Relaxed surfaces of Cs2Ga2B2O7 (P21/c)

Miller indices refer to the conventional cell with roughly a = 8.8 Å, b = 8.1 Å, c = 12.2 Å, beta = 103.5°. A slab's termination, or an adsorbate's site, needn't be the most stable one. Unless it was free, the lattice is the bulk crystal's, which may come from another functional.

A (100) slab (24 B, 24 Cs, 24 Ga and 84 O atoms), relaxed in r2SCAN:
156
Lattice="8.0802 0 0 0 12.2203 0 0 0 41.7041" pbc="T T F"
Cs 1.196 3.288 7.987
Cs 2.844 9.398 7.987
O 3.661 5.123 8.393
O 0.379 11.233 8.393
O 3.945 2.249 9.312
O 0.095 8.359 9.312
Ga 4.656 3.877 9.472
Ga 7.464 9.987 9.472
O 6.476 3.878 9.611
B 3.346 5.783 9.566
O 5.644 9.988 9.611
B 0.694 11.893 9.566
O 1.449 0.808 9.692
O 2.591 6.919 9.692
O 0.191 5.345 9.99
O 3.849 11.455 9.99
Ga 3.2 0.925 10.276
Ga 0.84 7.035 10.276
B 7.26 4.588 10.511
B 4.86 10.699 10.511
O 3.948 5.18 10.672
O 0.092 11.291 10.672
Cs 6.693 1.408 11.708
Cs 5.427 7.518 11.708
O 7.054 4.394 11.856
O 5.066 10.504 11.856
O 3.572 1.286 12.055
O 0.468 7.396 12.055
Cs 3.006 4.428 13.11
Cs 1.034 10.539 13.11
B 3.014 0.979 13.265
B 1.026 7.089 13.265
Ga 7.382 4.759 13.616
Ga 4.738 10.869 13.616
O 2.035 1.798 13.755
O 2.005 7.908 13.755
O 0.589 6.022 14.026
O 3.451 12.132 14.026
O 5.746 5.465 14.108
O 6.374 11.575 14.108
O 7.692 3.247 14.589
O 4.428 9.357 14.589
Ga 0.799 1.971 15.091
Ga 3.241 8.081 15.091
O 0.078 0.3 15.321
B 5.256 5.939 15.29
O 3.963 6.41 15.321
B 6.865 12.049 15.29
Cs 5.045 2.688 15.981
Cs 7.075 8.798 15.981
O 5.982 5.876 16.457
O 6.139 11.986 16.457
O 1.718 2.372 16.659
O 2.322 8.482 16.659
Cs 1.064 5.471 16.994
Cs 2.976 11.581 16.994
B 1.143 2.227 17.908
B 2.897 8.337 17.908
Ga 7.181 0.012 17.979
Ga 4.939 6.122 17.979
O 7.987 1.664 18.091
O 4.134 7.774 18.091
O 3.788 4.734 18.186
O 0.252 10.844 18.186
O 4.67 1.877 18.76
O 7.45 7.987 18.76
O 1.777 2.721 19.026
O 2.263 8.831 19.026
Ga 3.53 3.272 19.226
Ga 0.51 9.382 19.226
O 6.011 0.009 19.396
O 6.11 6.119 19.396
B 4.952 0.844 19.629
B 7.168 6.955 19.629
Cs 7.095 3.615 20.564
Cs 5.025 9.725 20.564
O 4.142 0.571 20.709
O 7.978 6.681 20.709
O 3.938 3.576 20.995
O 0.102 9.686 20.995
Cs 0.985 0.531 21.14
Cs 3.055 6.641 21.14
B 3.128 3.302 22.075
B 0.912 9.412 22.075
O 2.069 4.137 22.309
O 1.971 10.248 22.309
Ga 4.55 0.874 22.478
Ga 7.57 6.984 22.478
O 6.303 1.425 22.678
O 5.817 7.536 22.678
O 3.41 2.269 22.944
O 0.63 8.379 22.944
O 7.828 5.522 23.518
O 4.292 11.632 23.518
O 0.093 2.482 23.613
O 3.947 8.592 23.613
Ga 0.899 4.134 23.725
Ga 3.141 10.244 23.725
B 6.937 1.92 23.796
B 5.183 8.03 23.796
Cs 5.104 4.785 24.71
Cs 7.016 10.896 24.71
O 6.362 1.775 25.045
O 5.758 7.885 25.045
O 1.941 4.381 25.247
O 2.099 10.491 25.247
Cs 3.035 1.458 25.723
Cs 1.005 7.568 25.723
O 8.003 3.847 26.383
B 1.216 4.318 26.415
O 4.118 9.957 26.383
B 2.825 10.428 26.415
Ga 7.281 2.176 26.613
Ga 4.839 8.286 26.613
O 0.388 0.899 27.115
O 3.652 7.009 27.115
O 1.706 4.792 27.596
O 2.334 10.902 27.596
O 4.63 4.234 27.678
O 7.491 10.344 27.678
O 6.045 2.348 27.949
O 6.075 8.458 27.949
Ga 3.342 5.498 28.088
Ga 0.698 11.608 28.088
B 5.066 3.167 28.439
B 7.054 9.278 28.439
Cs 7.047 5.828 28.594
Cs 5.074 11.938 28.594
O 4.508 2.86 29.649
O 7.612 8.97 29.649
O 3.014 5.862 29.848
O 1.026 11.972 29.848
Cs 1.387 2.738 29.996
Cs 2.653 8.848 29.996
O 7.988 5.076 31.033
O 4.132 11.186 31.033
B 3.22 5.668 31.193
B 0.82 11.778 31.193
Ga 4.881 3.222 31.428
Ga 7.24 9.332 31.428
O 4.232 4.911 31.714
O 7.889 11.021 31.714
O 6.631 3.338 32.012
O 5.489 9.448 32.012
O 1.604 0.268 32.093
B 7.386 4.474 32.138
O 2.436 6.379 32.093
B 4.734 10.584 32.138
Ga 3.424 0.269 32.232
Ga 0.616 6.38 32.232
O 4.135 1.898 32.392
O 7.985 8.008 32.392
O 7.701 5.133 33.311
O 4.419 11.243 33.311
Cs 6.884 0.859 33.718
Cs 5.236 6.969 33.718

A (10-3) slab (24 B, 24 Cs, 24 Ga and 84 O atoms), relaxed in r2SCAN with the first 58 atoms held:
156
Lattice="8.0802 0 0 0 26.4447 0 0 0 28.1892" pbc="T T F"
Ga 0.49 3.22 11.937
O 5.852 23.827 11.902
O 8.025 13.167 12.065
O 3.984 25.328 12.157
Ga 4.53 8.83 12.285
O 1.812 14.667 12.32
Ga 4.928 22.306 12.415
Cs 5.023 2.025 12.544
O 4.712 12.646 12.482
B 1.191 13.462 12.549
B 0.906 0.442 12.613
O 0.106 1.563 12.648
Cs 4.995 15.613 12.662
O 6.183 20.992 12.653
O 6.285 8.818 12.865
O 0.259 4.593 13.102
O 7.821 16.735 13.104
O 1.795 12.509 13.341
Cs 3.085 5.714 13.544
O 1.897 0.335 13.552
O 7.975 19.764 13.557
B 7.174 20.885 13.593
B 6.889 7.866 13.657
O 3.368 8.681 13.724
Cs 3.057 19.302 13.662
Ga 3.152 25.465 13.791
O 6.268 6.66 13.886
Ga 3.551 12.497 13.92
O 4.096 22.444 14.048
O 0.056 8.16 14.141
Ga 7.591 18.107 14.269
O 2.228 23.944 14.304
Ga 7.192 5.139 14.399
Cs 7.097 11.302 14.528
O 7.408 21.923 14.465
B 2.849 22.739 14.533
O 5.937 3.824 14.637
B 3.134 9.719 14.597
O 3.934 10.84 14.632
Cs 7.125 24.89 14.645
O 5.835 18.095 14.849
O 3.781 13.87 15.085
O 4.3 26.012 15.087
O 2.245 21.786 15.324
O 4.146 2.596 15.541
O 2.143 9.612 15.536
Cs 0.955 14.991 15.528
Cs 0.983 2.135 15.645
B 4.946 3.718 15.576
B 5.231 17.143 15.64
O 0.672 17.958 15.707
Ga 0.888 8.298 15.774
O 5.852 15.937 15.869
Ga 0.49 21.774 15.904
O 8.025 5.276 16.032
O 3.984 17.437 16.124
Ga 4.53 0.939 16.252
O 1.812 6.777 16.287
O 2.925 22.343 7.277
Cs 6.852 10.494 8.064
B 2.602 21.472 8.084
Cs 5.952 23.277 8.189
O 3.298 7.483 8.329
O 6.499 2.621 8.438
B 2.174 8.062 8.481
O 1.069 8.603 8.665
O 5.167 19.679 8.756
O 2.353 20.574 8.987
Ga 4.917 17.921 9.145
O 5.585 5.736 9.228
O 0.318 12.428 9.233
O 6.401 16.968 9.194
Ga 5.669 3.961 9.336
Cs 2.71 13.946 9.267
O 8.074 24.538 9.258
O 3.323 17.007 9.435
Cs 2.855 0.3 9.546
B 7.33 2.288 9.482
O 8.048 1.177 9.622
Ga 4.008 6.45 9.78
B 6.94 15.808 9.758
O 6.223 14.673 9.945
O 4.122 3.275 10.008
Ga 3.994 20.345 10.002
O 0.173 15.918 10.137
O 2.682 5.212 10.164
Ga 7.596 25.902 10.257
B 2.97 3.903 10.443
Ga 7.212 13.106 10.364
O 7.293 3.336 10.491
Cs 7.892 19.299 10.458
O 5.864 11.82 10.565
B 3.059 17.66 10.618
Cs 7.938 6.577 10.776
O 5.811 25.976 10.835
O 4.014 18.672 10.903
O 3.869 21.77 11.034
O 2.167 3.128 11.235
O 3.997 7.5 11.211
Cs 1.154 10.264 11.399
Cs 1.017 23 11.427
B 4.932 11.643 11.548
O 2.113 17.439 11.531
O 4.178 10.485 11.56
B 5.228 25.03 11.64
Ga 0.837 16.124 11.817
O 0.641 25.848 11.777
O 4.681 4.756 16.412
Ga 4.877 14.48 16.373
B 1.188 5.574 16.549
B 0.892 18.962 16.642
O 0.138 20.119 16.629
O 6.153 13.165 16.659
Cs 5.057 7.604 16.762
Cs 5.194 20.34 16.79
O 6.207 1.032 16.954
O 8.038 23.104 16.978
O 7.909 8.834 17.156
O 8.054 11.933 17.286
O 1.771 4.628 17.354
Cs 3.898 24.027 17.413
B 7.099 12.945 17.572
O 1.824 18.784 17.624
B 7.01 0.257 17.746
O 3.253 0.824 17.698
Cs 3.852 11.305 17.731
Ga 3.172 17.498 17.825
Ga 3.556 4.702 17.932
O 6.722 25.393 18.025
O 4.213 14.686 18.052
O 0.082 0.885 18.181
Ga 8.034 10.259 18.188
O 2.183 15.932 18.244
B 2.9 14.796 18.431
Ga 8.048 24.154 18.409
O 4.008 2.983 18.568
Cs 6.895 3.859 18.643
B 3.29 1.871 18.707
O 7.363 13.597 18.754
Ga 1.629 0.199 18.853
O 4.034 6.066 18.931
Cs 6.75 16.658 18.922
Ga 0.877 12.683 19.044
O 2.361 13.636 18.996
O 4.358 18.176 18.956
O 1.545 24.868 18.961
O 6.393 10.03 19.202
O 1.127 10.925 19.433
O 5.109 22.001 19.525
B 6.214 22.542 19.708
O 2.459 1.539 19.751
O 7.338 23.121 19.86
Cs 1.912 7.327 20
B 6.642 9.132 20.106
Cs 2.812 20.11 20.125
O 6.965 8.261 20.912

A (111) slab (24 B, 24 Cs, 24 Ga and 84 O atoms), relaxed in r2SCAN with the first 88 atoms held:
156
Lattice="11.9703 0 0 3.3378 14.2648 0 0 0 33.1236" pbc="T T F"
O 11.964 8.426 12.631
O 4.177 11.734 12.714
B 8.286 3.395 12.833
Ga 3.128 7.764 12.806
Cs 4.739 4.224 13.026
O 5.507 0.249 13.114
O 0.761 1.862 13.154
O 9.155 9.61 13.191
B 3.89 10.477 13.175
Ga 7.3 0.597 13.273
O 7.411 2.432 13.26
O 9.576 3.488 13.301
Cs 12.615 11.49 13.312
O 3.189 0.292 13.512
O 4.715 7.338 13.642
B 4.457 0.696 13.87
B 12.415 8.011 13.863
O 13.713 7.575 14.016
O 7.049 9.991 14.143
B 0.998 2.604 14.289
B 8.347 9.554 14.296
O 4.077 10.227 14.518
O 2.265 3.009 14.647
Cs 8.148 6.076 14.847
O 10.014 0.869 14.899
Ga 10.125 2.704 14.887
O 11.186 14.078 14.858
O 4.693 1.438 15.005
O 11.918 3.052 15.045
B 4.902 7.088 14.984
O 11.608 7.956 14.968
Cs 4.053 13.342 15.133
B 12.476 14.171 15.327
O 4.615 5.831 15.445
Ga 5.664 9.802 15.354
O 8.799 9.14 15.528
O 5.455 8.022 15.831
Ga 3.334 2.27 15.955
Ga 10.595 9.111 15.978
O 11.3 10.784 15.997
Cs 8.528 12.428 16.021
O 12.959 13.241 16.221
O 9.281 3.44 16.316
Cs 13.027 5.406 16.341
Cs 2.281 8.859 16.782
O 6.028 10.825 16.808
O 2.349 1.024 16.902
Cs 6.781 1.837 17.103
O 4.008 3.481 17.127
Ga 4.713 5.154 17.146
Ga 11.974 11.995 17.168
O 9.853 6.243 17.293
O 6.51 5.125 17.596
O 10.693 8.434 17.678
B 2.832 0.094 17.797
Ga 9.644 4.463 17.77
Cs 11.255 0.923 17.99
B 10.406 7.177 18.14
O 3.391 11.213 18.078
O 10.615 12.826 18.119
O 3.7 6.309 18.156
Ga 5.183 11.561 18.237
O 5.294 13.396 18.224
O 4.122 0.187 18.265
Cs 7.16 8.189 18.276
O 13.043 11.256 18.476
O 11.231 4.037 18.606
B 6.961 4.711 18.827
B 14.311 11.66 18.835
O 8.259 4.274 18.98
O 1.595 6.69 19.108
B 2.893 6.253 19.261
B 10.851 13.568 19.253
O 10.593 6.927 19.482
O 12.119 13.973 19.612
Cs 2.693 2.775 19.812
O 5.732 10.777 19.823
B 11.418 3.788 19.949
O 6.153 4.655 19.932
O 7.897 11.833 19.864
Ga 8.009 13.668 19.851
O 14.547 12.402 19.969
O 9.801 14.016 20.01
Cs 10.569 10.041 20.098
Ga 12.18 6.501 20.318
B 7.022 10.87 20.291
O 11.131 2.53 20.41
O 3.344 5.839 20.492
O 5.225 6.474 8.855
O 12.749 13.073 9.237
O 7.664 6.131 9.332
B 6.336 6.273 9.616
Cs 13.727 9.368 9.59
O 3.023 12.12 9.633
O 9.81 11.909 9.887
B 13.861 12.837 9.991
Cs 6.035 2.097 10.102
O 3.816 4.175 10.123
Ga 4.092 5.937 10.232
B 10.402 10.758 10.402
Ga 11.369 12.875 10.439
O 1.47 3.554 10.46
O 9.84 9.517 10.514
Cs 10.95 1.906 10.596
B 2.759 3.335 10.594
O 11.676 11.019 10.884
O 6.059 6.19 11.014
Ga 8.083 5.889 11.13
O 4.952 14.09 11.074
O 2.939 6.884 11.216
O 3.315 2.24 11.295
Cs 6.436 9.07 11.342
Ga 3.771 12.772 11.258
O 13.946 13.335 11.303
Cs 7.535 12.496 11.593
O 11.137 14.21 11.626
O 7.866 4.221 11.811
O 9.278 6.924 11.977
Ga 10.156 8.562 12.066
Ga 2.173 1.136 12.201
Cs 12.106 5.215 12.201
O 3.358 9.545 12.318
O 11.951 4.72 20.805
Cs 3.202 9.05 20.923
Ga 13.135 13.129 20.923
Ga 5.153 5.703 21.058
O 6.03 7.341 21.147
O 7.443 10.044 21.313
O 4.171 0.055 21.497
Cs 7.773 1.768 21.531
O 1.362 0.93 21.821
Cs 8.872 5.195 21.782
O 11.993 12.025 21.828
Ga 11.537 1.493 21.866
O 12.369 7.381 21.908
O 10.356 0.175 22.05
Ga 7.225 8.376 21.994
O 9.249 8.075 22.109
O 3.633 3.245 22.24
B 12.549 10.93 22.53
Cs 4.359 12.359 22.527
O 5.468 4.748 22.609
Ga 3.94 1.39 22.685
B 4.906 3.507 22.721
O 13.838 10.71 22.663
Ga 11.216 8.327 22.891
O 11.492 10.089 23.001
Cs 9.273 12.167 23.021
B 1.447 1.428 23.133
O 5.498 2.356 23.237
O 12.285 2.145 23.491
Cs 1.581 4.896 23.533
B 8.972 7.992 23.508
O 7.644 8.133 23.791
O 2.559 1.192 23.887
O 10.083 7.791 24.268

A (111) slab (40 B, 40 Cs, 40 Ga and 140 O atoms), relaxed in r2SCAN with the first 88 atoms held:
260
Lattice="11.9703 0 0 3.3378 14.2648 0 0 0 43.0525" pbc="T T F"
O 6.51 5.125 17.596
O 10.693 8.434 17.678
B 2.832 0.094 17.797
Ga 9.644 4.463 17.77
Cs 11.255 0.923 17.99
B 10.406 7.177 18.14
O 3.391 11.213 18.078
O 10.615 12.826 18.119
O 3.7 6.309 18.156
Ga 5.183 11.561 18.237
O 5.294 13.396 18.224
O 4.122 0.187 18.265
Cs 7.16 8.189 18.276
O 13.043 11.256 18.476
O 11.231 4.037 18.606
B 6.961 4.711 18.827
B 14.311 11.66 18.835
O 8.259 4.274 18.98
O 1.595 6.69 19.108
B 2.893 6.253 19.261
B 10.851 13.568 19.253
O 10.593 6.927 19.482
O 12.119 13.973 19.612
Cs 2.693 2.775 19.812
O 5.732 10.777 19.823
B 11.418 3.788 19.949
O 6.153 4.655 19.932
O 7.897 11.833 19.864
Ga 8.009 13.668 19.851
O 14.547 12.402 19.969
O 9.801 14.016 20.01
Cs 10.569 10.041 20.098
Ga 12.18 6.501 20.318
B 7.022 10.87 20.291
O 11.131 2.53 20.41
O 3.344 5.839 20.492
O 11.971 4.721 20.795
Ga 5.141 5.81 20.942
Ga 13.188 13.234 20.92
O 5.846 7.483 20.962
Cs 3.073 9.127 20.985
O 7.505 9.94 21.186
O 3.826 0.139 21.28
Cs 7.573 2.105 21.306
Cs 8.797 5.558 21.747
O 12.544 7.524 21.772
O 12.203 11.988 21.867
O 10.524 0.18 22.091
Ga 11.229 1.853 22.11
Ga 6.52 8.694 22.133
Cs 4.664 12.801 22.067
O 4.399 2.942 22.258
O 1.055 1.824 22.56
O 5.239 5.133 22.643
Ga 4.19 1.162 22.734
B 12.686 11.058 22.761
O 9.907 7.912 23.043
Cs 9.139 11.887 22.955
O 10.217 3.008 23.12
B 4.952 3.876 23.104
O 5.161 9.526 23.083
Cs 1.706 4.888 23.241
Ga 11.699 8.26 23.202
O 11.81 10.095 23.189
O 13.976 11.151 23.23
O 7.588 7.955 23.441
O 5.777 0.737 23.57
B 1.507 1.41 23.792
B 8.856 8.36 23.799
O 2.805 0.973 23.945
O 8.111 3.389 24.072
B 9.409 2.953 24.225
B 5.397 10.268 24.218
O 5.139 3.626 24.446
O 6.665 10.672 24.576
O 12.248 7.476 24.787
O 2.443 8.532 24.828
Ga 2.554 10.367 24.815
Cs 12.547 13.739 24.776
B 5.964 0.487 24.913
O 0.699 1.354 24.897
O 9.093 9.102 24.934
O 4.347 10.715 24.974
Cs 5.115 6.74 25.062
Ga 6.726 3.2 25.283
B 13.538 7.569 25.256
O 9.014 13.494 25.374
O 9.86 2.538 25.457
O 5.226 6.413 8.913
O 7.676 6.073 9.269
O 12.88 12.641 9.422
B 6.36 6.139 9.605
Cs 13.543 9.338 9.685
O 3.243 12.013 9.669
O 9.894 11.773 9.793
Cs 6.123 2.113 9.959
B 14.029 12.557 10.141
O 3.873 4.089 10.244
Ga 4.144 5.845 10.322
O 1.572 3.314 10.542
O 9.693 9.44 10.522
B 10.303 10.662 10.511
Ga 11.41 12.678 10.514
Cs 11.121 1.664 10.567
B 2.871 3.207 10.727
Ga 8.143 5.706 11.033
O 6.13 5.905 11.008
O 2.989 6.895 11.179
Cs 6.435 8.952 11.195
O 5.07 14.077 11.171
O 11.433 10.927 11.289
Ga 4.023 12.645 11.261
O 8.342 3.942 11.412
O 11.113 14.202 11.407
O 3.478 2.18 11.486
O 14.132 13.014 11.466
Cs 7.687 12.391 11.742
O 9.03 6.886 12.036
Cs 12.138 5.108 12.097
Ga 9.968 8.477 12.07
Ga 2.291 1.088 12.332
O 3.349 9.569 12.264
O 11.733 8.127 12.489
O 4.72 11.493 12.504
B 8.581 3.249 12.594
Ga 3.114 7.796 12.762
O 7.641 2.356 13.027
Ga 7.381 0.531 13.078
B 4.056 10.426 13.071
O 5.569 0.272 13.209
Cs 5.017 4.007 13.239
O 0.846 1.8 13.255
O 9.727 3.509 13.291
O 9.18 9.609 13.281
Cs 12.851 11.219 13.646
O 3.268 0.27 13.714
O 4.645 7.355 13.664
B 12.28 7.944 13.734
O 13.615 7.587 13.85
B 4.542 0.699 14
O 7.01 9.907 14.12
B 1.063 2.601 14.345
B 8.311 9.516 14.326
O 4.084 10.271 14.438
O 11.367 13.946 14.579
O 2.328 3.035 14.697
Ga 10.19 2.719 14.897
Cs 8.133 6.057 14.887
O 11.574 8.018 14.905
O 10.068 0.899 15.009
B 4.845 7.098 15.001
Cs 4.099 13.359 15.044
O 4.795 1.481 15.107
O 11.978 3.067 15.09
Ga 5.636 9.805 15.346
B 12.547 14.135 15.256
O 4.601 5.831 15.458
O 8.731 9.109 15.578
O 5.362 8.045 15.858
Ga 3.371 2.268 16.006
Ga 10.542 9.103 15.974
Cs 8.529 12.404 15.993
O 11.225 10.78 16.054
O 12.948 13.219 16.211
O 9.291 3.483 16.285
Cs 13.043 5.423 16.324
Cs 2.255 8.858 16.761
O 6.01 10.841 16.787
O 2.348 1.025 16.908
Cs 6.875 1.794 17.119
O 4.031 3.477 17.186
Ga 4.713 5.152 17.159
Ga 11.965 11.991 17.176
O 9.85 6.245 17.293
O 6.52 1.418 25.759
Ga 11.657 2.511 25.893
O 12.339 4.187 25.866
Cs 9.495 5.87 25.933
Ga 7.742 9.938 25.876
O 2.052 6.638 26.145
O 13.698 11.087 26.265
Cs 5.482 13.07 26.291
Cs 3.327 2.24 26.729
O 7.079 4.18 26.767
O 6.76 8.709 26.842
Ga 12.999 5.395 27.047
O 8.483 11.148 26.999
Cs 11.179 9.524 27.06
Ga 9.166 12.825 27.078
O 14.346 13.883 27.195
O 10.977 12.819 27.474
O 11.769 1.833 27.594
Ga 14.071 12.123 27.707
B 7.161 7.793 27.797
O 11.575 6.182 27.945
O 4.392 4.597 27.963
O 6.302 6.764 28.044
Cs 3.639 8.569 28.008
B 11.525 0.565 28.051
O 8.134 13.91 28.147
Cs 8.237 1.606 28.165
Ga 6.18 4.944 28.155
O 2.072 4.628 28.355
O 8.341 7.982 28.473
O 3.653 11.657 28.614
B 3.337 5.062 28.708
B 11.397 12.412 28.726
O 12.698 12.021 28.932
B 11.828 6.964 29.052
O 2.755 0.076 29.202
O 13.102 7.394 29.338
B 7.428 13.984 29.318
O 11.725 0.308 29.388
Cs 6.856 10.709 29.406
Cs 11.353 3.656 29.814
O 6.643 4.154 29.761
O 3.553 5.863 29.797
O 10.801 7.391 29.844
O 10.528 12.319 29.771
O 8.729 5.308 30.025
Ga 8.989 7.133 29.975
B 3.682 11.502 29.981
Ga 4.623 14.132 30.291
B 7.789 4.414 30.459
O 3.018 10.435 30.548
O 7.974 13.801 30.564
Ga 2.109 6.575 30.721
O 4.388 12.359 30.788
O 7.34 0.777 31.017
Cs 4.232 2.555 30.956
Ga 9.74 13.451 30.983
Cs 12.021 9.537 31.311
O 8.028 3.721 31.641
O 12.892 5.483 31.567
O 8.595 7.726 31.645
O 5.576 8.914 31.586
Ga 3.715 9.283 31.791
O 8.275 11.001 31.763
O 1.41 0.769 31.873
O 2.667 7.851 31.882
Cs 13.273 12.976 31.857
O 10.24 1.758 32.044
Ga 8.227 1.957 32.019
B 1.529 4.456 32.325
O 2.828 4.35 32.51
Cs 5.249 6 32.485
Ga 8.298 9.25 32.539
B 9.405 11.266 32.542
O 10.015 12.488 32.53
Ga 12.225 1.819 32.731
O 12.497 3.575 32.809
B 5.679 9.372 32.912
Cs 10.247 5.55 33.094
O 9.814 10.155 33.259
B 10.01 1.525 33.447
O 4.494 9.915 33.383
Cs 6.165 12.59 33.368
O 6.828 9.287 33.631
O 8.694 1.59 33.784
O 11.144 1.25 34.14

A (014) slab (32 B, 32 Cs, 32 Ga and 112 O atoms), relaxed in r2SCAN with the first 88 atoms held:
208
Lattice="8.8317 0 0 -2.8686 34.4346 0 0 0 28.8348" pbc="T T F"
O 2.032 4.986 12.166
Cs 3.186 32.12 12.283
B 0.081 23.637 12.482
O 5.348 25.317 12.477
O 4.903 5.504 12.617
O 7.29 5.54 12.665
B 6.083 6.203 12.719
Ga 7.561 3.716 12.79
O 6.129 7.568 12.82
B 7.317 10.84 12.797
O 3.469 22.331 12.761
O 5.855 22.335 12.821
B 1.314 27.739 12.756
Cs -1.504 30.055 12.755
O 5.424 15.866 12.886
Ga 1.879 21.386 12.868
Cs 4.211 2.265 13.03
O 0.529 3.393 13.024
O -0.529 11.776 13.023
Cs 4.62 12.904 13.017
O 2.703 7.6 13.228
O 0.108 27.268 13.227
Ga 4.084 28.217 13.179
O 0.54 33.737 13.161
B 1.515 4.329 13.25
B 2.749 8.965 13.328
Ga 1.271 11.453 13.258
Cs -1.365 19.548 13.293
B 4.649 21.864 13.291
O 2.495 27.272 13.287
O 1.542 9.628 13.382
O 3.929 9.664 13.43
O 0.616 24.287 13.571
B 5.882 25.966 13.565
Cs 2.777 17.483 13.765
O 6.8 10.183 13.882
Cs 0.07 0.385 14.008
Ga 5.518 8.875 13.96
O 5.365 27.169 13.967
O 3.989 29.778 14.101
O 6.782 3.046 14.334
O 4.695 20.889 14.252
O -1.963 25.399 14.344
Ga -0.163 25.797 14.314
O 2.05 4.539 14.501
Ga 6.126 16.222 14.521
O -0.905 16.619 14.491
O 1.268 21.13 14.583
O 1.974 12.241 14.734
Cs -0.07 7.199 14.827
O 0.598 14.85 14.868
Ga 0.445 33.144 14.875
O -0.837 31.836 14.953
Cs 3.186 24.536 15.07
B 0.081 16.053 15.269
O 5.348 17.732 15.264
O 2.034 32.354 15.405
O 3.469 14.747 15.548
B 1.314 20.154 15.544
Cs -1.504 22.47 15.542
O 4.421 32.391 15.453
B 3.215 33.054 15.507
B 7.317 3.255 15.584
O 5.855 14.751 15.608
Ga 4.692 30.566 15.577
O 3.261 34.419 15.607
O 5.424 8.282 15.674
Ga 1.879 13.802 15.656
O 8.303 4.192 15.811
Cs 4.62 5.319 15.805
Cs 1.343 29.115 15.817
O -2.339 30.243 15.812
O 0.54 26.153 15.948
O 2.703 0.016 16.015
Ga 1.271 3.869 16.045
O 0.108 19.684 16.014
Ga 4.084 20.632 15.967
B -1.354 31.179 16.038
B 2.749 1.381 16.116
Cs 7.467 11.964 16.08
B 4.649 14.28 16.079
O 2.495 19.688 16.074
O 1.542 2.044 16.169
O 3.929 2.08 16.218
O 0.616 16.702 16.358
B 5.882 18.382 16.353
Cs 2.777 9.898 16.552
O 6.8 2.598 16.669
Cs 2.675 32.247 8.208
O -0.825 31.694 8.868
Cs -0.927 22.159 9.246
O 0.78 30.027 9.25
O 5.459 1.311 9.271
O 2.474 12.298 9.353
O 5.317 33.28 9.44
Cs 4.381 4.27 9.586
O 6.204 19.496 9.643
O 1.642 27.151 9.639
O 5.227 12.95 9.745
B 0.149 31.116 9.689
Ga -2.393 31.838 9.679
Ga 3.585 13.644 9.76
Cs 4.06 21.15 9.776
B 6.261 13.866 9.963
O -0.305 19.351 10.014
O 5.54 23.5 10.017
O 3.435 29.894 10.009
O 0.657 10.992 10.128
O 7.542 13.345 10.069
O 6.009 15.163 10.078
O 3.501 0.195 10.223
B 4.81 0.559 10.248
Cs 4.328 9.424 10.156
O 2.818 15.134 10.248
B 7.194 18.824 10.159
Cs -1.182 26.877 10.206
Ga 1.874 28.802 10.159
O 5.77 30.311 10.285
O 3.329 6.907 10.369
B 1.727 11.831 10.397
B 2.92 16.517 10.443
O 1.677 17.123 10.445
B 5.966 34.021 10.411
Ga 6.869 1.504 10.55
B 4.612 29.579 10.597
O 8.561 0.855 10.731
Ga -0.864 11.74 10.661
O 4.027 17.217 10.704
Cs 2.908 25.015 10.728
Ga 1.162 18.796 10.793
Cs 0.342 7.283 10.905
O 0.494 31.737 10.89
O 7.13 17.684 10.998
O -1.909 33.245 11.122
Ga 5.675 16.593 11.216
O 5.649 0.274 11.323
O 6.728 3.112 11.294
O 6.814 10.666 11.523
O 4.793 28.595 11.524
Ga -0.013 33.415 11.45
O 2.038 12.186 11.687
Ga 6.087 23.803 11.669
O -0.907 24.191 11.721
Ga 3.331 6.317 12.048
Cs 0.022 15.174 11.961
O 2.021 19.772 11.977
O 1.294 28.865 11.967
O 0.601 22.415 12.062
Ga 5.5 1.268 16.787
O 5.362 19.604 16.773
O 4.669 13.154 16.868
O 3.942 22.247 16.858
Cs 5.942 26.845 16.874
O 6.87 17.828 17.114
O 3.925 29.833 17.147
Ga -0.124 18.215 17.166
O 1.17 13.424 17.31
O -0.851 31.353 17.312
Ga 5.977 8.604 17.384
O 2.103 4.472 17.541
O 3.183 7.311 17.512
Ga 0.288 25.426 17.619
O 7.872 8.774 17.713
O -1.167 24.335 17.836
Cs 8.49 0.301 17.93
O 5.469 10.282 17.944
Ga 4.801 23.223 18.042
O 0.271 6.729 18.104
Cs 3.055 17.004 18.107
O 1.936 24.802 18.131
B 1.351 12.44 18.237
Ga -2.005 30.279 18.174
Ga 1.963 6.081 18.285
B -0.003 7.998 18.423
O 4.286 24.896 18.39
B 3.043 25.502 18.392
B 4.236 30.188 18.438
O 5.502 0.678 18.466
O 0.193 11.708 18.55
B 4.022 7.025 18.586
O 5.331 7.39 18.612
Cs 7.145 15.142 18.629
O 3.145 26.884 18.587
Ga 4.089 13.217 18.676
B -1.231 23.194 18.675
O 5.306 31.027 18.707
Cs 1.635 32.595 18.678
O 2.528 12.125 18.826
O 0.423 18.519 18.818
O 6.268 22.668 18.821
O -0.046 26.856 18.757
O -1.579 28.674 18.766
B -0.298 28.153 18.872
B 5.814 10.903 19.145
Cs 1.903 20.869 19.058
Ga 2.378 28.375 19.075
O 0.736 29.069 19.09
Cs 4.451 3.315 19.249
Ga -0.475 10.181 19.156
O 4.321 14.868 19.196
O -0.241 22.522 19.191
O 0.646 8.739 19.395
O 3.489 29.721 19.482
O 3.373 6.273 19.564
O 5.183 11.992 19.585
Cs 6.89 19.86 19.589
O 6.788 10.324 19.967
Cs 3.288 9.772 20.626
